Relaxed surfaces of Al2MgSiN4 (Pmn21)

Miller indices refer to the conventional cell with roughly a = 6.3 Å, b = 5.4 Å, c = 5.0 Å. A slab's termination, or an adsorbate's site, needn't be the most stable one. Unless it was free, the lattice is the bulk crystal's, which may come from another functional.

A (210) slab (16 Al, 8 Mg, 32 N and 8 Si atoms), relaxed in r2SCAN:
64
Lattice="4.975 0 0 0 12.3862 0 0 0 23.6841" pbc="T T F"
N 0.641 10.245 7.145
N 0.721 6.859 7.271
Mg 2.484 0.826 7.376
N 0.472 0.944 7.468
N 0.611 3.836 7.483
Al 2.377 3.924 7.596
Si 2.289 6.973 7.636
Al 2.334 10.103 7.55
N 3.116 5.546 8.022
Mg 0.018 8.582 8.025
Al 0.05 11.662 8.118
Si 0.03 2.377 8.226
Al 0.015 5.44 8.156
N 2.942 8.437 8.175
N 3.232 2.509 8.317
N 3.134 11.548 8.363
N 0.614 2.445 9.905
N 0.751 11.451 9.937
Si 2.479 11.569 10.007
Al 2.483 2.294 10.068
Mg 2.532 5.436 10.122
N 0.407 5.531 10.082
N 0.606 8.436 10.147
Al 2.481 8.539 10.085
N 3.11 10.139 10.787
N 2.926 0.647 10.879
Mg 0.066 0.722 10.888
Al 0.006 3.863 10.925
Si 4.968 7.018 10.936
Al 0.021 10.058 10.92
N 3.219 7.113 11.027
N 3.099 3.749 11.107
N 0.612 7.023 12.577
N 0.732 3.66 12.657
Si 2.481 3.754 12.748
Al 2.509 0.715 12.764
Al 2.493 6.91 12.759
N 0.438 10.126 12.805
Mg 2.554 10.05 12.796
N 0.622 0.634 12.897
N 3.094 2.336 13.537
Al 4.969 2.233 13.599
N 2.895 5.242 13.603
Mg 0.045 5.336 13.562
Al 4.971 8.478 13.616
Si 4.967 11.589 13.677
N 3.238 11.708 13.747
N 3.101 8.327 13.779
N 0.646 11.611 15.321
N 0.744 8.264 15.367
N 0.455 2.335 15.509
Al 2.502 5.333 15.528
Si 2.517 8.396 15.458
Al 2.537 11.497 15.566
Mg 2.506 2.19 15.66
N 0.629 5.227 15.662
Si 4.776 3.8 16.048
Al 4.821 0.669 16.134
Al 4.865 6.849 16.088
N 3.098 6.937 16.201
N 2.959 9.829 16.216
Mg 4.972 9.946 16.308
N 3.208 3.913 16.414
N 3.128 0.528 16.539

A (230) slab (28 Al, 14 Mg, 56 N and 14 Si atoms), relaxed in r2SCAN:
112
Lattice="4.975 0 0 0 21.7525 0 0 0 26.7023" pbc="T T F"
N 3.131 0.406 7.217
Mg 2.488 2.269 7.164
N 0.484 2.366 7.281
Al 4.88 0.661 7.356
N 0.758 21.206 8.468
Si 2.526 21.254 8.527
Si 0.029 3.25 8.677
Mg 2.477 10.368 8.732
N 3.118 19.663 8.652
N 3.236 3.297 8.806
N 0.623 4.873 8.795
N 3.119 8.501 8.828
N 0.472 10.462 8.853
Al 4.86 19.671 8.89
Al 2.399 4.894 8.969
Al 4.873 8.76 8.978
N 2.896 0.378 10.104
N 0.736 7.591 10.112
Mg 0.07 0.471 10.227
Al 2.494 2.22 10.22
N 0.611 2.444 10.152
Al 0.003 5.877 10.229
N 3.097 6.033 10.194
Si 2.484 7.68 10.17
Mg 2.521 18.541 10.171
Si 0.022 11.34 10.254
N 0.616 12.966 10.328
N 0.446 18.614 10.331
N 3.228 11.388 10.384
N 3.108 16.641 10.376
Al 2.391 12.99 10.492
Al 4.854 16.857 10.487
N 0.733 15.711 11.605
N 2.901 8.48 11.726
N 0.6 10.545 11.739
Al 4.969 13.987 11.742
N 3.091 14.151 11.69
Si 2.483 15.799 11.7
Al 2.504 21.235 11.73
Al 0.008 3.151 11.771
Mg 0.061 8.54 11.847
Al 2.483 10.331 11.811
N 3.097 2.976 11.855
N 0.415 5.019 11.931
Mg 2.539 4.962 11.893
Si 4.952 19.462 11.867
N 0.612 21.071 11.858
N 3.217 19.502 11.95
N 0.735 2.071 13.135
N 3.1 0.51 13.203
Al 0.004 0.354 13.323
Si 2.48 2.138 13.26
Mg 0.045 16.62 13.325
N 2.884 16.564 13.264
Al 2.498 18.448 13.336
N 0.601 18.616 13.259
Si 4.967 5.834 13.443
Al 2.491 7.617 13.379
N 3.089 11.108 13.444
Al 0.01 11.276 13.366
Mg 2.532 13.104 13.378
N 0.397 13.16 13.438
N 0.612 7.462 13.499
N 3.222 5.901 13.568
Mg 0.051 3.009 14.809
N 2.902 2.953 14.772
N 0.61 4.995 14.848
N 3.099 8.653 14.844
N 0.729 10.223 14.752
Si 2.464 10.262 14.835
Al 2.495 4.821 14.931
Al 4.971 19.393 14.891
Mg 2.549 21.184 14.856
Al 0.017 8.489 14.973
Si 4.971 13.925 15.002
N 0.603 15.574 15.012
Al 2.481 15.737 14.96
N 3.088 19.179 14.963
N 0.413 21.244 14.976
N 3.221 14.013 15.097
Al 2.367 12.867 16.216
Al 4.878 16.734 16.211
N 0.62 13.083 16.327
N 0.74 18.336 16.319
N 2.934 11.11 16.371
N 3.103 16.758 16.375
Si 2.51 18.384 16.448
Si 4.971 0.292 16.532
N 0.61 1.939 16.509
Al 2.49 2.094 16.473
Al 0.006 5.752 16.483
Mg 2.557 7.501 16.475
Mg 0.034 11.183 16.531
N 3.224 0.38 16.591
N 3.099 5.528 16.551
N 0.409 7.594 16.598
Al 4.887 3.078 17.733
Al 2.386 20.964 17.724
Al 2.372 10.053 17.812
N 2.959 19.262 17.849
N 3.11 3.098 17.907
N 0.749 4.675 17.896
N 0.631 21.223 17.874
Si 2.516 4.722 18.026
Mg 4.964 19.356 17.97
N 0.63 10.061 18.05
Si 0.039 8.47 18.176
N 3.245 8.519 18.235
Al 2.393 7.31 19.346
N 2.972 5.605 19.421
Mg 0.001 5.703 19.539
N 0.644 7.566 19.486

A (100) slab (8 Al, 4 Mg, 16 N and 4 Si atoms), relaxed in r2SCAN with the first 16 atoms held:
32
Lattice="4.975 0 0 0 5.3256 0 0 0 25.5633" pbc="T T F"
N 2.898 0.757 10.321
Mg 0.045 0.86 10.321
N 0.726 4.241 10.321
Si 2.469 4.372 10.321
N 3.09 3.545 11.722
Al 2.485 1.77 11.892
Al 4.973 3.556 11.911
N 0.602 1.781 12.081
Si 4.957 0.954 13.482
N 3.213 1.084 13.482
Mg 2.533 4.465 13.482
N 0.411 4.569 13.482
N 0.602 1.781 14.883
Al 2.485 1.77 15.072
Al 4.973 3.556 15.054
N 3.09 3.545 15.242
Mg 2.486 4.496 7.143
N 3.223 1.049 7.187
N 0.469 4.56 7.213
Si 4.817 0.746 7.459
N 0.628 1.804 8.53
Al 2.5 1.774 8.717
Al 4.971 3.556 8.704
N 3.091 3.547 8.905
N 2.913 0.759 16.65
N 0.739 4.249 16.643
Mg 0.043 0.833 16.717
Si 2.486 4.378 16.67
N 3.126 3.545 18.049
Al 2.355 1.882 18.055
Al 4.916 3.348 18.051
N 0.628 1.765 18.431

A (010) slab (12 Al, 6 Mg, 24 N and 6 Si atoms), relaxed in r2SCAN with the first 22 atoms held:
48
Lattice="4.975 0 0 0 6.3221 0 0 0 28.7836" pbc="T T F"
Si 2.469 0 10.775
Mg 2.533 3.161 10.869
N 0.411 3.161 10.972
N 2.898 0 12.486
Mg 0.045 0 12.589
Si 4.957 3.161 12.683
N 3.213 3.161 12.813
Al 2.485 1.571 13.499
N 0.602 1.76 13.51
N 0.602 4.562 13.51
Al 2.485 4.751 13.499
N 3.09 1.401 15.274
Al 4.973 1.59 15.285
Al 4.973 4.732 15.285
N 3.09 4.921 15.274
N 0.726 0 15.971
Si 2.469 0 16.101
Mg 2.533 3.161 16.194
N 0.411 3.161 16.298
N 2.898 0 17.811
Mg 0.045 0 17.915
Si 4.957 3.161 18.008
N 2.914 0 7.2
Mg 4.934 0 7.208
N 3.213 3.161 7.513
Si 4.835 3.161 7.745
Al 2.509 1.512 8.096
Al 2.509 4.81 8.096
N 0.61 1.731 8.181
N 0.61 4.591 8.181
N 3.076 1.412 9.958
Al 4.949 1.562 10.001
Al 4.949 4.76 10.001
N 3.076 4.911 9.958
N 0.722 0 10.661
N 3.209 3.161 18.122
Al 2.461 1.599 18.783
N 0.589 1.75 18.825
N 0.589 4.573 18.825
Al 2.461 4.723 18.783
N 3.098 1.43 20.603
N 3.098 4.892 20.603
Al 0.022 1.649 20.687
Al 0.022 4.673 20.687
Si 2.347 0 21.039
N 0.725 0 21.27
N 0.426 3.161 21.584
Mg 2.447 3.161 21.575

A (110) slab (20 Al, 10 Mg, 40 N and 10 Si atoms), relaxed in r2SCAN with the first 32 atoms held:
80
Lattice="4.975 0 0 0 8.2663 0 0 0 33.9649" pbc="T T F"
N 0.726 2.733 13.099
Si 2.469 2.817 13.198
N 3.09 1.212 13.468
Al 4.973 1.075 13.598
N 0.602 5.924 14.156
Al 2.485 5.773 14.269
N 2.898 3.918 14.506
Mg 0.045 3.985 14.586
Mg 2.533 0.459 15.306
N 0.411 0.526 15.386
Al 4.973 6.938 15.623
N 3.09 6.786 15.736
Al 2.485 3.369 16.294
N 0.602 3.232 16.423
Si 4.957 1.628 16.694
N 3.213 1.712 16.793
N 0.726 6.164 17.172
Si 2.469 6.248 17.271
N 3.09 4.643 17.541
Al 4.973 4.506 17.671
N 0.602 1.089 18.229
Al 2.485 0.938 18.342
N 2.898 7.349 18.579
Mg 0.045 7.416 18.659
Mg 2.533 3.89 19.379
N 0.411 3.957 19.459
Al 4.973 2.102 19.696
N 3.09 1.951 19.809
Al 2.485 6.8 20.367
N 0.602 6.663 20.497
Si 4.957 5.059 20.767
N 3.213 5.143 20.866
Mg 2.476 1.768 7.165
N 0.47 1.879 7.26
N 3.116 8.208 7.587
Al 4.871 0.228 7.688
N 0.618 4.615 8.267
Al 2.394 4.675 8.428
Si 0.022 3.004 8.476
N 3.228 3.073 8.593
N 0.732 7.545 9.015
Si 2.48 7.649 9.059
N 3.093 6.033 9.397
Al 4.972 5.888 9.466
N 0.6 2.486 10.079
Al 2.483 2.297 10.192
N 2.897 0.456 10.435
Mg 0.055 0.542 10.534
Mg 2.532 5.304 11.271
N 0.408 5.365 11.297
Al 0.002 3.503 11.536
N 3.087 3.349 11.647
Al 2.486 8.202 12.221
N 0.606 8.064 12.359
Si 4.959 6.459 12.615
N 3.216 6.549 12.727
N 0.728 1.326 21.237
Si 2.472 1.416 21.35
N 3.093 8.077 21.606
Al 4.973 7.94 21.744
N 0.6 4.527 22.317
Al 2.489 4.373 22.429
N 2.895 2.511 22.668
Mg 0.044 2.571 22.694
Mg 2.543 7.333 23.431
N 0.41 7.419 23.53
Al 4.97 5.578 23.773
N 3.087 5.39 23.886
Al 2.485 1.988 24.499
N 0.606 1.842 24.568
Si 4.968 0.226 24.906
N 3.22 0.331 24.95
N 0.741 4.802 25.372
Al 4.882 3.201 25.537
Si 2.509 4.871 25.488
N 3.106 3.261 25.698
Al 2.383 7.647 26.277
N 0.629 7.934 26.378
N 2.958 5.996 26.705
Mg 4.964 6.108 26.8
